Relaxed crystal structures

LiHF2 (R-3m), relaxed in vdW-DF-cx:
{"group": "R-3m", "cell": {"a": 3.02, "c": 13.247}, "sites": [["Li", "3a", 0, 0, 0], ["H", "3b", 0, 0, 0.5], ["F", "6c", 0, 0, 0.4135]]}

Li(NH3)Cl (Cmc21), relaxed in vdW-DF-cx:
{"group": "Cmc2_1", "cell": {"a": 3.884, "b": 13.093, "c": 5.62}, "sites": [["Li", "4a", 0, 0.1825, 0], ["N", "4a", 0, 0.0702, 0.2531], ["H", "4a", 0, 0.105, 0.4171], ["H", "8b", 0.2082, 0.0217, 0.253], ["Cl", "4a", 0, 0.3352, 0.2457]]}

LiHCl2 (R-3m), relaxed in vdW-DF-cx:
{"group": "R-3m", "cell": {"a": 3.798, "c": 17.346}, "sites": [["Li", "3a", 0, 0, 0], ["H", "3b", 0, 0, 0.5], ["Cl", "6c", 0, 0, 0.4101]]}

LiH (Fm-3m), relaxed in vdW-DF-cx:
{"group": "Fm-3m", "cell": {"a": 4.042}, "sites": [["Li", "4a", 0, 0, 0], ["H", "4b", 0.5, 0.5, 0.5]]}

Li2HCl3 (R-3m), relaxed in vdW-DF-cx:
{"group": "R-3m", "cell": {"a": 3.71, "c": 26.17}, "sites": [["Cl", "3a", 0, 0, 0], ["Li", "6c", 0, 0, 0.2766], ["Cl", "6c", 0, 0, 0.4404], ["H", "3b", 0, 0, 0.5]]}

Li2(OH)Cl (P4mm), relaxed in vdW-DF-cx:
{"group": "P4mm", "cell": {"a": 3.932, "c": 3.721}, "sites": [["O", "1a", 0, 0, 0], ["H", "1a", 0, 0, 0.2625], ["Li", "2c", 0.5, 0, 0.9107], ["Cl", "1b", 0.5, 0.5, 0.4912]]}

LiBe2H3I2 (P321), relaxed in vdW-DF-cx:
{"group": "P321", "cell": {"a": 4.235, "c": 8.904}, "sites": [["Li", "1b", 0, 0, 0.5], ["Be", "2d", "1/3", "2/3", 0.05], ["I", "2d", "1/3", "2/3", 0.3203], ["H", "3e", 0.3516, 0, 0]]}

Cs2LiIrH6 (Fm-3m), relaxed in r2SCAN:
{"group": "Fm-3m", "cell": {"a": 8.574}, "sites": [["Ir", "4a", 0, 0, 0], ["Li", "4b", 0.5, 0.5, 0.5], ["Cs", "8c", 0.25, 0.25, 0.25], ["H", "24e", 0.1984, 0, 0]]}
